Relaxed surfaces of Ge3ZrHf2TeSb2 (P4/nmm)

Miller indices refer to the conventional cell with roughly a = 3.8 Å, c = 26.7 Å. A slab's termination, or an adsorbate's site, needn't be the most stable one. Unless it was free, the lattice is the bulk crystal's, which may come from another functional.

A (001) slab (6 Ge, 4 Hf, 4 Sb, 2 Te and 2 Zr atoms), relaxed in r2SCAN+rVV10:
18
Lattice="3.7801 0 0 0 3.7801 0 0 0 38.958" pbc="T T F"
Te 0.945 0.945 7.452
Zr 2.835 2.835 8.751
Ge 2.835 0.945 10.915
Ge 0.945 2.835 10.915
Hf 0.945 0.945 13.033
Sb 2.835 2.835 14.237
Sb 0.945 0.945 16.153
Hf 2.835 2.835 17.349
Ge 2.835 0.945 19.479
Ge 0.945 2.835 19.479
Hf 0.945 0.945 21.609
Sb 2.835 2.835 22.805
Sb 0.945 0.945 24.721
Hf 2.835 2.835 25.925
Ge 2.835 0.945 28.043
Ge 0.945 2.835 28.043
Zr 0.945 0.945 30.208
Te 2.835 2.835 31.506

A (103) slab (18 Ge, 12 Hf, 12 Sb, 6 Te and 6 Zr atoms), relaxed in r2SCAN+rVV10:
54
Lattice="3.7801 0 0 0 29.0403 0 0 0 24.7842" pbc="T T F"
Te 0.945 22.921 7.413
Sb 0.945 13.738 7.6
Sb 0.945 4.339 7.782
Ge 0.945 19.035 7.851
Ge 0.945 9.647 8.01
Ge 0.945 0.236 8.219
Zr 2.835 21.208 8.722
Hf 2.835 11.723 8.863
Hf 0.945 16.509 8.853
Hf 0.945 7.111 9.025
Hf 2.835 2.335 9.051
Zr 0.945 26.737 9.267
Ge 2.835 18.475 9.546
Ge 2.835 9.063 9.703
Sb 2.835 14.58 9.927
Ge 2.835 28.722 9.902
Sb 2.835 5.194 10.114
Te 2.835 24.787 10.254
Sb 0.945 12.011 11.044
Te 0.945 21.505 10.987
Sb 0.945 2.636 11.234
Ge 0.945 17.639 11.385
Ge 0.945 8.259 11.569
Ge 0.945 27.932 11.768
Hf 0.945 14.908 12.22
Zr 2.835 19.622 12.256
Hf 0.945 5.53 12.408
Hf 2.835 10.225 12.377
Zr 0.945 25.174 12.528
Hf 2.835 0.847 12.564
Ge 2.835 16.864 13.016
Ge 2.835 7.496 13.216
Ge 2.835 27.156 13.399
Sb 2.835 13.119 13.551
Sb 2.835 3.745 13.74
Te 2.835 23.291 13.797
Te 0.945 20.008 14.53
Sb 0.945 10.561 14.67
Sb 0.945 1.175 14.858
Ge 0.945 16.074 14.883
Ge 0.945 6.692 15.081
Ge 0.945 26.321 15.239
Zr 2.835 18.059 15.517
Hf 0.945 13.42 15.733
Hf 2.835 8.644 15.759
Hf 0.945 4.032 15.922
Hf 2.835 28.286 15.931
Zr 0.945 23.588 16.062
Ge 2.835 15.52 16.565
Ge 2.835 6.108 16.774
Ge 2.835 25.761 16.933
Sb 2.835 11.417 17.002
Sb 2.835 2.017 17.184
Te 2.835 21.875 17.371

A (111) slab (24 Ge, 16 Hf, 16 Sb, 8 Te and 8 Zr atoms), relaxed in r2SCAN+rVV10:
72
Lattice="5.3459 0 0 2.6729 26.8679 0 0 0 25.2143" pbc="T T F"
Sb 2.673 15.94 7.344
Ge 1.345 4.062 7.742
Ge 4.001 4.062 7.742
Sb 5.346 18.516 7.759
Hf 5.346 15.341 7.905
Te 2.673 24.397 8.199
Sb 5.346 6.696 8.409
Hf 2.673 19.083 8.407
Te 2.673 0.699 8.499
Ge 1.31 12.896 8.682
Ge 4.035 12.896 8.682
Zr 5.346 23.456 8.724
Zr 5.346 1.863 8.822
Hf 2.673 6.08 9.165
Sb 2.673 9.371 9.327
Ge 4.005 21.226 9.587
Ge 6.687 21.226 9.587
Hf 5.346 10.673 9.715
Hf 2.673 14.876 10.247
Ge 1.337 3.855 10.319
Ge 4.009 3.855 10.319
Sb 5.346 15.965 10.556
Hf 5.346 18.993 10.836
Sb 2.673 17.846 10.868
Zr 2.673 23.325 11.121
Te 5.346 24.602 11.236
Te 5.346 0.327 11.305
Ge 1.326 12.58 11.28
Ge 4.02 12.58 11.28
Zr 2.673 1.589 11.393
Hf 5.346 5.956 11.611
Sb 2.673 7.216 11.714
Sb 5.346 9.038 12.046
Hf 2.673 10.253 12.197
Ge 4.007 21.047 12.251
Ge 6.684 21.047 12.251
Ge 1.334 3.694 12.963
Ge 4.012 3.694 12.963
Hf 5.346 14.488 13.017
Sb 2.673 15.703 13.169
Sb 5.346 17.525 13.5
Hf 2.673 18.785 13.603
Zr 5.346 23.152 13.822
Ge 1.347 12.161 13.935
Ge 3.999 12.161 13.935
Te 2.673 24.414 13.909
Te 2.673 0.138 13.978
Zr 5.346 1.416 14.093
Sb 5.346 6.895 14.347
Hf 2.673 5.747 14.378
Sb 2.673 8.776 14.659
Ge 4.009 20.886 14.895
Ge 6.682 20.886 14.895
Hf 5.346 9.864 14.967
Hf 2.673 14.068 15.5
Ge 1.332 3.515 15.627
Ge 4.014 3.515 15.627
Sb 5.346 15.37 15.887
Hf 5.346 18.66 16.05
Zr 2.673 22.878 16.392
Zr 2.673 1.285 16.49
Ge 1.363 11.845 16.532
Ge 3.983 11.845 16.532
Te 5.346 24.042 16.715
Hf 5.346 5.658 16.807
Sb 2.673 18.045 16.805
Te 5.346 0.343 17.016
Hf 2.673 9.4 17.309
Sb 2.673 6.225 17.455
Ge 4.018 20.679 17.472
Ge 6.673 20.679 17.472
Sb 5.346 8.801 17.871

A (113) slab (30 Ge, 20 Hf, 20 Sb, 10 Te and 10 Zr atoms), relaxed in r2SCAN+rVV10:
90
Lattice="5.3459 0 0 2.6729 27.9113 0 0 0 26.7564" pbc="T T F"
Sb 5.346 13.158 7.217
Sb 2.673 4.259 7.293
Te 2.673 22.704 7.478
Hf 2.673 12.858 7.835
Hf 5.346 3.881 7.868
Zr 5.346 21.726 7.863
Ge 1.325 1.439 8.235
Ge 4.021 1.439 8.235
Ge 1.35 10.412 8.25
Ge 3.996 10.412 8.25
Ge 4.017 19.327 8.27
Ge 6.675 19.327 8.27
Sb 5.346 6.948 8.386
Sb 2.673 15.871 8.418
Te 5.346 25.848 8.464
Hf 2.673 8.049 8.97
Hf 5.346 16.967 8.981
Zr 2.673 26.951 9.009
Hf 5.346 12.152 10.146
Zr 2.673 21.106 10.129
Hf 2.673 3.204 10.151
Te 5.346 22.364 10.546
Sb 5.346 4.401 10.562
Sb 2.673 13.325 10.551
Ge 1.328 0.792 10.812
Ge 4.018 0.792 10.812
Ge 1.359 9.75 10.813
Ge 3.986 9.75 10.813
Ge 4.021 18.666 10.801
Ge 6.671 18.666 10.801
Sb 2.673 6.131 11.071
Sb 5.346 15.076 11.097
Te 2.673 24.97 11.105
Hf 5.346 7.327 11.423
Zr 5.346 26.217 11.437
Hf 2.673 16.253 11.47
Zr 5.346 20.362 12.741
Hf 5.346 2.436 12.781
Hf 2.673 11.391 12.795
Sb 2.673 3.555 13.04
Te 2.673 21.554 13.039
Sb 5.346 12.477 13.052
Ge 1.336 0.009 13.369
Ge 4.01 0.009 13.369
Ge 1.331 8.964 13.378
Ge 4.015 8.964 13.378
Ge 4.01 17.92 13.388
Ge 6.682 17.92 13.388
Sb 5.346 5.451 13.705
Sb 2.673 14.373 13.717
Te 5.346 24.286 13.717
Hf 2.673 6.537 13.962
Hf 5.346 15.492 13.976
Zr 2.673 25.478 14.016
Hf 2.673 1.675 15.286
Hf 5.346 10.602 15.333
Zr 2.673 19.623 15.319
Sb 5.346 2.853 15.659
Sb 2.673 11.797 15.685
Te 5.346 20.87 15.651
Ge 1.359 8.179 15.943
Ge 3.986 8.179 15.943
Ge 4.018 17.136 15.944
Ge 6.674 17.136 15.944
Ge 3.998 27.173 15.955
Ge 6.694 27.173 15.955
Sb 2.673 4.604 16.206
Sb 5.346 13.528 16.194
Te 2.673 23.476 16.211
Hf 5.346 5.776 16.611
Hf 2.673 14.724 16.605
Zr 5.346 24.733 16.627
Zr 5.346 18.889 17.747
Hf 5.346 0.961 17.776
Hf 2.673 9.879 17.787
Sb 2.673 2.058 18.338
Te 2.673 19.991 18.293
Sb 5.346 10.981 18.37
Ge 1.35 7.517 18.507
Ge 3.996 7.517 18.507
Ge 4.021 16.489 18.521
Ge 6.671 16.489 18.521
Ge 4.002 26.513 18.486
Ge 6.69 26.513 18.486
Hf 2.673 5.07 18.922
Hf 5.346 14.047 18.889
Zr 2.673 24.114 18.894
Te 5.346 23.136 19.278
Sb 5.346 4.77 19.54
Sb 2.673 13.67 19.463

A (112) slab (24 Ge, 16 Hf, 16 Sb, 8 Te and 8 Zr atoms), relaxed in r2SCAN+rVV10:
72
Lattice="5.3459 0 0 0 27.2639 0 0 0 25.4842" pbc="T T F"
Sb 2.672 6.437 7.357
Hf 5.344 6.029 7.929
Ge 2.674 12.461 7.928
Sb 0 9.078 8.022
Te 0.002 24.376 8.154
Ge 1.335 3.572 8.486
Ge 4.01 3.571 8.466
Hf 2.672 9.864 8.649
Sb 2.671 15.065 8.583
Zr 2.676 23.466 8.622
Te 2.673 0.09 8.837
Hf 5.343 14.188 9.207
Ge 3.991 21.098 9.24
Ge 1.348 21.097 9.26
Zr 0.001 1.22 9.357
Sb 0 17.63 9.636
Ge 1.286 11.877 10.123
Ge 4.06 11.877 10.123
Hf 2.673 18.817 10.137
Hf 2.674 5.446 10.275
Sb 0.001 6.558 10.601
Ge 4.02 3.078 11.045
Sb 2.673 8.389 11.045
Zr 5.345 23.015 10.965
Ge 1.328 3.075 11.056
Hf 0 9.57 11.099
Te 2.672 24.219 11.266
Hf 2.673 13.889 11.623
Te 0.001 26.663 11.605
Zr 2.674 0.629 11.798
Sb 0 15.186 11.772
Ge 1.344 20.623 11.827
Ge 4 20.624 11.818
Sb 2.672 16.986 12.298
Hf 5.345 18.215 12.569
Ge 1.353 11.536 12.742
Ge 3.992 11.535 12.742
Hf 0.001 4.856 12.915
Sb 2.674 6.085 13.186
Ge 1.346 2.447 13.666
Ge 4.002 2.448 13.658
Sb 0 7.885 13.712
Zr 2.672 22.442 13.686
Hf 2.673 9.182 13.861
Te 5.345 23.672 13.879
Te 2.674 26.116 14.218
Hf 0 13.501 14.385
Sb 2.673 14.682 14.439
Ge 1.325 19.993 14.439
Ge 4.018 19.996 14.428
Zr 0.001 0.056 14.519
Sb 5.345 16.513 14.883
Hf 2.671 17.625 15.209
Hf 2.673 4.255 15.348
Ge 1.285 11.194 15.362
Ge 4.06 11.194 15.361
Sb 0 5.441 15.848
Zr 5.345 21.851 16.127
Ge 1.355 1.973 16.244
Ge 3.998 1.974 16.224
Hf 0.002 8.883 16.277
Te 2.673 22.981 16.647
Hf 2.674 13.208 16.835
Sb 2.675 8.006 16.901
Zr 2.67 26.869 16.862
Ge 1.336 19.5 17.018
Ge 4.01 19.499 16.998
Te 5.344 25.959 17.33
Sb 0 13.993 17.462
Ge 2.671 10.61 17.556
Hf 0.001 17.042 17.555
Sb 2.674 16.634 18.127

A (110) slab (24 Ge, 16 Hf, 16 Sb, 8 Te and 8 Zr atoms), relaxed in r2SCAN+rVV10:
72
Lattice="5.3459 0 0 0 26.7346 0 0 0 25.6917" pbc="T T F"
Ge 1.708 5.06 7.804
Ge 3.47 13.562 7.819
Ge 4.457 21.628 7.827
Te 0.042 1.74 8.51
Sb 2.796 7.737 8.456
Sb 2.475 16.299 8.493
Sb 0.103 18.98 8.452
Te 2.723 25.002 8.531
Sb 5.172 10.229 8.572
Hf 2.509 11.205 8.927
Zr 2.717 2.736 8.99
Hf 0.103 6.994 8.96
Hf 5.155 15.426 8.969
Hf 2.769 19.772 8.966
Zr 0.055 23.987 8.992
Ge 1.186 13.33 10.13
Ge 4.07 4.831 10.167
Ge 1.401 21.892 10.182
Ge 1.334 4.802 10.289
Ge 3.902 13.297 10.293
Ge 4.009 21.923 10.301
Te 2.719 1.34 11.495
Zr 0.044 2.61 11.487
Hf 2.693 6.947 11.477
Sb 0.03 8.104 11.539
Sb 2.559 10.031 11.512
Hf 5.243 11.166 11.492
Hf 2.578 15.49 11.489
Sb 5.231 16.68 11.505
Sb 2.704 18.563 11.513
Hf 0.015 19.757 11.492
Zr 2.718 24.112 11.491
Te 0.048 25.387 11.494
Ge 1.206 13.342 12.747
Ge 4.053 4.802 12.761
Ge 1.385 21.912 12.762
Ge 1.38 4.802 12.931
Ge 3.879 13.342 12.944
Ge 4.058 21.912 12.93
Te 0.046 1.34 14.197
Zr 2.717 2.61 14.204
Hf 0.02 6.947 14.214
Sb 2.703 8.104 14.153
Sb 5.232 10.031 14.18
Hf 2.57 11.166 14.199
Hf 5.251 15.49 14.203
Sb 2.558 16.68 14.186
Sb 0.031 18.563 14.179
Hf 2.688 19.757 14.2
Zr 0.045 24.112 14.2
Te 2.721 25.387 14.198
Ge 4.007 4.802 15.402
Ge 1.23 13.297 15.399
Ge 1.336 21.923 15.391
Ge 1.397 4.831 15.525
Ge 4.074 21.892 15.509
Ge 3.859 13.33 15.562
Zr 0.044 2.736 16.701
Hf 2.776 6.994 16.732
Hf 2.482 15.426 16.723
Hf 0.096 19.772 16.725
Zr 2.728 23.987 16.699
Hf 5.182 11.205 16.765
Sb 2.499 10.229 17.119
Te 2.715 1.74 17.182
Sb 0.123 7.737 17.236
Sb 5.148 16.299 17.198
Sb 2.776 18.98 17.24
Te 0.05 25.002 17.161
Ge 4.381 5.06 17.888
Ge 0.797 13.562 17.872
Ge 1.784 21.628 17.865

A (113) slab (30 Ge, 20 Hf, 20 Sb, 10 Te and 10 Zr atoms), relaxed in r2SCAN+rVV10:
90
Lattice="5.3459 0 0 2.6729 27.9113 0 0 0 28.0023" pbc="T T F"
Sb 5.346 17.353 7.624
Sb 2.672 8.01 7.657
Te 2.673 27.071 7.71
Ge 4.011 20.18 7.773
Ge 6.681 20.181 7.774
Ge 2.672 10.694 7.97
Hf 5.345 8.893 8.494
Hf 2.673 17.883 8.454
Zr 5.346 27.716 8.561
Zr 5.346 21.873 9.531
Sb 2.673 4.943 9.588
Hf 2.673 12.92 9.638
Sb 5.346 14.046 9.598
Te 2.673 23.028 9.573
Hf 5.346 3.932 9.747
Ge 1.346 1.558 10.15
Ge 4 1.558 10.15
Ge 1.294 10.539 10.258
Ge 4.052 10.539 10.258
Ge 4.009 19.501 10.27
Ge 6.682 19.5 10.271
Sb 5.346 6.884 10.404
Sb 2.673 15.851 10.4
Te 5.346 25.664 10.429
Hf 2.673 8.085 10.746
Hf 5.346 17.058 10.747
Zr 2.673 26.962 10.836
Hf 2.673 3.198 12.115
Hf 5.346 12.228 12.065
Zr 2.673 21.246 12.064
Sb 2.673 13.287 12.448
Te 5.346 22.411 12.392
Sb 5.346 4.278 12.504
Ge 1.336 0.751 12.705
Ge 4.01 0.751 12.705
Ge 1.351 9.729 12.743
Ge 3.995 9.729 12.743
Ge 4.02 18.721 12.775
Ge 6.672 18.721 12.775
Sb 2.673 6.146 12.992
Sb 5.346 15.164 12.981
Te 2.673 24.974 13.006
Hf 5.346 7.308 13.336
Hf 2.673 16.304 13.303
Zr 5.346 26.163 13.387
Zr 5.346 20.444 14.616
Hf 5.346 2.393 14.699
Hf 2.673 11.389 14.666
Sb 2.673 3.533 15.021
Sb 5.346 12.551 15.011
Te 2.673 21.633 14.996
Ge 4.019 27.887 15.227
Ge 6.672 27.887 15.228
Ge 1.322 8.967 15.259
Ge 4.024 8.967 15.259
Ge 4.009 17.946 15.297
Ge 6.683 17.946 15.297
Sb 2.673 14.418 15.499
Sb 5.346 5.409 15.554
Te 5.346 24.196 15.611
Hf 2.673 6.468 15.937
Hf 5.346 15.498 15.888
Zr 2.673 25.361 15.939
Zr 2.673 19.645 17.166
Hf 2.673 1.638 17.256
Hf 5.346 10.611 17.256
Sb 5.346 2.845 17.603
Sb 2.673 11.812 17.598
Te 5.346 20.943 17.573
Ge 1.379 8.158 17.745
Ge 3.967 8.157 17.745
Ge 4.01 27.107 17.732
Ge 6.682 27.107 17.732
Ge 4.019 17.138 17.852
Ge 6.673 17.138 17.852
Hf 2.673 14.764 18.255
Sb 2.673 4.651 18.404
Hf 5.346 5.776 18.364
Sb 5.346 13.754 18.414
Te 2.673 23.579 18.429
Zr 5.346 24.735 18.471
Zr 5.346 18.892 19.442
Hf 5.346 0.814 19.548
Hf 2.674 9.803 19.508
Ge 5.347 8.002 20.032
Ge 4.011 26.427 20.228
Ge 6.68 26.427 20.229
Sb 5.347 10.686 20.345
Te 2.673 19.537 20.293
Sb 2.673 1.344 20.378

A (112) slab (24 Ge, 16 Hf, 16 Sb, 8 Te and 8 Zr atoms), relaxed in r2SCAN+rVV10 with the first 26 atoms held:
72
Lattice="5.3459 0 0 0 27.2639 0 0 0 24.9397" pbc="T T F"
Sb 2.673 15.581 10.5
Sb 0 17.465 10.877
Hf 2.673 18.642 11.113
Hf 2.673 5.478 11.206
Ge 1.336 12.06 11.159
Ge 4.009 12.06 11.159
Sb 0 6.655 11.441
Sb 2.673 8.539 11.818
Zr 0 22.843 11.953
Ge 1.336 3.14 12.102
Ge 4.009 3.14 12.102
Hf 0 9.706 12.052
Te 2.673 24.068 12.198
Te 0 26.791 12.742
Ge 1.336 20.455 12.838
Ge 4.009 20.455 12.838
Hf 2.673 13.889 12.888
Zr 2.673 0.752 12.987
Sb 0 15.056 13.122
Sb 2.673 16.941 13.498
Hf 0 18.118 13.734
Hf 0 4.953 13.827
Ge 1.336 11.536 13.78
Ge 4.009 11.536 13.78
Sb 2.673 6.13 14.063
Sb 0 8.015 14.439
Te 0 1.081 7.229
Sb 0 15.986 7.564
Ge 1.336 21.397 7.744
Ge 4.01 21.397 7.744
Hf 2.673 14.872 7.855
Sb 2.673 18.601 7.853
Zr 2.673 1.795 8.026
Sb 2.673 6.882 8.472
Ge 1.378 12.483 8.584
Ge 3.968 12.483 8.584
Hf 0 19.082 8.579
Hf 0 6.011 8.768
Sb 0 9.166 9.117
Zr 2.673 23.245 9.38
Te 0 24.412 9.352
Ge 1.325 3.671 9.476
Ge 4.021 3.671 9.476
Hf 2.673 10.189 9.511
Te 2.673 27.209 10.096
Hf 0 14.432 10.184
Ge 1.334 20.954 10.28
Ge 4.012 20.954 10.28
Zr 0 1.262 10.368
Zr 2.673 22.333 14.572
Ge 1.339 2.641 14.66
Ge 4.007 2.641 14.66
Hf 2.673 9.163 14.756
Te 0 23.65 14.844
Hf 0 13.406 15.429
Ge 1.348 19.924 15.464
Ge 3.998 19.924 15.464
Zr 0 0.35 15.56
Te 2.673 26.447 15.588
Sb 2.673 14.429 15.822
Hf 2.673 17.585 16.172
Hf 2.673 4.513 16.361
Ge 1.295 11.112 16.356
Ge 4.051 11.112 16.356
Sb 0 16.713 16.467
Zr 0 21.8 16.913
Sb 0 4.994 17.087
Hf 0 8.723 17.085
Ge 1.337 2.198 17.196
Ge 4.009 2.198 17.196
Sb 2.673 7.609 17.375
Te 2.673 22.515 17.711

A (110) slab (24 Ge, 16 Hf, 16 Sb, 8 Te and 8 Zr atoms), relaxed in r2SCAN+rVV10 with the first 36 atoms held:
72
Lattice="5.3459 0 0 0 26.7346 0 0 0 24.3552" pbc="T T F"
Ge 1.336 4.806 10.173
Ge 4.009 4.806 10.173
Ge 1.336 13.367 10.173
Ge 4.009 13.367 10.173
Ge 1.336 21.929 10.173
Ge 4.009 21.929 10.173
Te 2.673 1.388 11.509
Zr 0 2.638 11.509
Hf 2.673 6.922 11.509
Sb 0 8.122 11.509
Sb 2.673 10.044 11.509
Hf 0 11.235 11.509
Hf 2.673 15.5 11.509
Sb 0 16.691 11.509
Sb 2.673 18.612 11.509
Hf 0 19.812 11.509
Zr 2.673 24.097 11.509
Te 0 25.346 11.509
Ge 1.336 4.806 12.846
Ge 4.009 4.806 12.846
Ge 1.336 13.367 12.846
Ge 4.009 13.367 12.846
Ge 1.336 21.929 12.846
Ge 4.009 21.929 12.846
Te 0 1.388 14.182
Zr 2.673 2.638 14.182
Hf 0 6.922 14.182
Sb 2.673 8.122 14.182
Sb 0 10.044 14.182
Hf 2.673 11.235 14.182
Hf 0 15.5 14.182
Sb 2.673 16.691 14.182
Sb 0 18.612 14.182
Hf 2.673 19.812 14.182
Zr 0 24.097 14.182
Te 2.673 25.346 14.182
Ge 1.328 4.835 7.597
Ge 4.017 4.835 7.597
Ge 1.336 13.367 7.638
Ge 4.009 13.367 7.638
Ge 1.344 21.899 7.597
Ge 4.001 21.899 7.597
Sb 2.673 7.508 8.165
Sb 0 19.226 8.165
Te 0 1.555 8.663
Sb 0 10.125 8.719
Sb 2.673 16.609 8.719
Te 2.673 25.179 8.663
Zr 2.673 2.706 8.897
Hf 2.673 11.277 8.9
Hf 0 15.458 8.9
Zr 0 24.029 8.897
Hf 0 6.94 8.954
Hf 2.673 19.795 8.954
Ge 1.347 4.829 15.555
Ge 3.998 4.829 15.555
Ge 1.336 13.367 15.55
Ge 4.009 13.367 15.55
Ge 1.326 21.905 15.555
Ge 4.02 21.905 15.555
Zr 0 2.694 16.61
Zr 2.673 24.04 16.61
Hf 2.673 7.013 16.686
Hf 0 11.144 16.686
Hf 2.673 15.591 16.686
Hf 0 19.721 16.686
Sb 0 7.874 17.127
Sb 2.673 10.353 17.149
Sb 0 16.382 17.149
Sb 2.673 18.861 17.127
Te 2.673 1.785 17.203
Te 0 24.95 17.203

A (102) slab (18 Ge, 12 Hf, 12 Sb, 6 Te and 6 Zr atoms), relaxed in r2SCAN+rVV10:
54
Lattice="3.7801 0 0 0 27.783 0 0 0 26.948" pbc="T T F"
Sb 0.945 7.572 7.647
Te 0.945 25.744 8.43
Ge 0.945 3.547 8.555
Hf 0.945 10.426 8.617
Ge 2.835 12.483 8.929
Hf 2.835 5.736 9.192
Ge 0.945 21.729 9.306
Sb 0.945 16.223 9.686
Zr 0.945 1.07 9.805
Sb 2.835 8.717 9.9
Zr 2.835 24.049 9.945
Ge 2.835 3.163 10.289
Hf 0.945 19.242 10.592
Ge 0.945 12.109 10.703
Ge 2.835 21.299 11.021
Hf 2.835 14.273 11.135
Te 2.835 27.133 11.153
Sb 0.945 6.321 11.327
Sb 2.835 17.363 11.845
Hf 0.945 9.428 12.111
Ge 0.945 2.601 12.233
Te 0.945 24.352 12.156
Ge 2.835 11.554 12.581
Hf 2.835 4.668 12.823
Ge 0.945 20.602 12.988
Sb 0.945 14.883 13.316
Zr 0.945 27.758 13.337
Sb 2.835 7.757 13.632
Zr 2.835 22.665 13.612
Ge 2.835 2.038 13.96
Hf 0.945 17.972 14.125
Ge 0.945 11.086 14.367
Ge 2.835 20.039 14.715
Hf 2.835 13.212 14.837
Te 2.835 26.07 14.792
Sb 0.945 5.277 15.103
Sb 2.835 16.319 15.621
Hf 0.945 8.367 15.813
Te 0.945 23.29 15.795
Ge 0.945 1.341 15.927
Ge 2.835 10.531 16.245
Hf 2.835 3.398 16.356
Ge 0.945 19.477 16.659
Sb 0.945 13.923 17.048
Zr 0.945 26.374 17.003
Zr 2.835 21.57 17.143
Sb 2.835 6.416 17.262
Ge 2.835 0.911 17.642
Hf 0.945 16.904 17.756
Ge 0.945 10.157 18.019
Hf 2.835 12.214 18.331
Ge 2.835 19.093 18.393
Te 2.835 24.679 18.518
Sb 2.835 15.068 19.301

A (205) slab (36 Ge, 24 Hf, 24 Sb, 12 Te and 12 Zr atoms), relaxed in r2SCAN+rVV10 with the first 42 atoms held:
108
Lattice="3.7801 0 0 0 56.7114 0 0 0 27.0456" pbc="T T F"
Sb 0.945 12.902 11.743
Ge 0.945 18.47 11.707
Hf 0.945 35.484 11.707
Ge 2.835 46.826 11.707
Te 2.835 53.296 11.989
Hf 2.835 30.788 12.052
Ge 0.945 9.139 12.418
Zr 2.835 20.515 12.43
Zr 0.945 26.118 12.406
Ge 2.835 37.494 12.418
Sb 2.835 43.069 12.384
Sb 0.945 3.564 12.452
Hf 0.945 15.845 12.784
Te 0.945 50.048 12.846
Hf 2.835 11.149 13.128
Ge 2.835 28.163 13.128
Sb 2.835 33.731 13.092
Ge 0.945 56.518 13.128
Hf 0.945 6.498 13.489
Ge 2.835 17.841 13.489
Sb 0.945 40.628 13.525
Ge 0.945 46.196 13.489
Hf 2.835 1.802 13.834
Te 2.835 24.31 13.771
Ge 2.835 8.509 14.2
Sb 2.835 14.084 14.166
Sb 0.945 31.29 14.234
Ge 0.945 36.864 14.2
Zr 2.835 48.241 14.212
Zr 0.945 53.844 14.188
Te 0.945 21.063 14.628
Hf 0.945 43.571 14.566
Sb 2.835 4.745 14.874
Ge 0.945 27.533 14.91
Hf 2.835 38.875 14.91
Ge 2.835 55.888 14.91
Sb 0.945 11.642 15.307
Ge 0.945 17.211 15.271
Hf 0.945 34.224 15.271
Ge 2.835 45.566 15.271
Hf 2.835 29.528 15.616
Te 2.835 52.036 15.553
Te 0.945 23.578 7.437
Ge 0.945 29.881 7.775
Ge 0.945 19.682 8.098
Sb 0.945 14.388 8.205
Hf 2.835 31.867 8.579
Ge 0.945 10.34 8.821
Zr 2.835 21.905 8.827
Sb 0.945 5.01 8.915
Zr 0.945 27.365 8.999
Te 0.945 51.162 9.219
Hf 0.945 17.214 9.256
Sb 2.835 34.756 9.369
Ge 2.835 29.375 9.526
Ge 0.945 0.916 9.556
Hf 2.835 12.46 9.575
Ge 2.835 19.215 9.824
Ge 0.945 47.306 9.949
Hf 0.945 7.853 9.964
Sb 0.945 42.074 10.027
Te 2.835 25.536 10.17
Hf 2.835 3.084 10.289
Ge 2.835 9.843 10.539
Sb 2.835 15.375 10.489
Sb 0.945 32.587 10.582
Zr 2.835 49.522 10.623
Ge 0.945 38.079 10.735
Zr 0.945 55.139 10.774
Te 0.945 22.322 11.058
Hf 0.945 44.85 11.08
Sb 2.835 6.019 11.195
Ge 2.835 0.47 11.26
Ge 0.945 28.777 11.395
Hf 2.835 40.145 11.376
Zr 2.835 19.238 15.842
Ge 2.835 36.233 15.947
Zr 0.945 24.785 15.995
Sb 2.835 41.852 15.976
Sb 0.945 2.287 16.125
Ge 0.945 7.827 16.069
Hf 0.945 14.586 16.313
Te 0.945 48.785 16.469
Hf 2.835 9.835 16.617
Ge 2.835 26.953 16.601
Sb 2.835 32.421 16.75
Ge 0.945 55.159 16.791
Hf 0.945 5.213 17.036
Ge 2.835 16.746 17.009
Ge 0.945 44.903 17.144
Sb 0.945 39.385 17.177
Hf 2.835 0.452 17.357
Te 2.835 23.117 17.387
Zr 2.835 46.939 17.645
Sb 2.835 12.649 17.655
Ge 2.835 7.347 17.788
Ge 0.945 35.609 17.809
Zr 0.945 52.476 17.793
Sb 0.945 30.249 17.942
Hf 0.945 42.292 18.138
Sb 2.835 3.284 18.407
Hf 2.835 37.576 18.401
Ge 2.835 54.705 18.518
Hf 0.945 33.122 18.763
Ge 2.835 44.451 18.853
Te 2.835 50.838 19.2
Sb 2.835 40.363 19.523
Ge 2.835 35.067 19.587
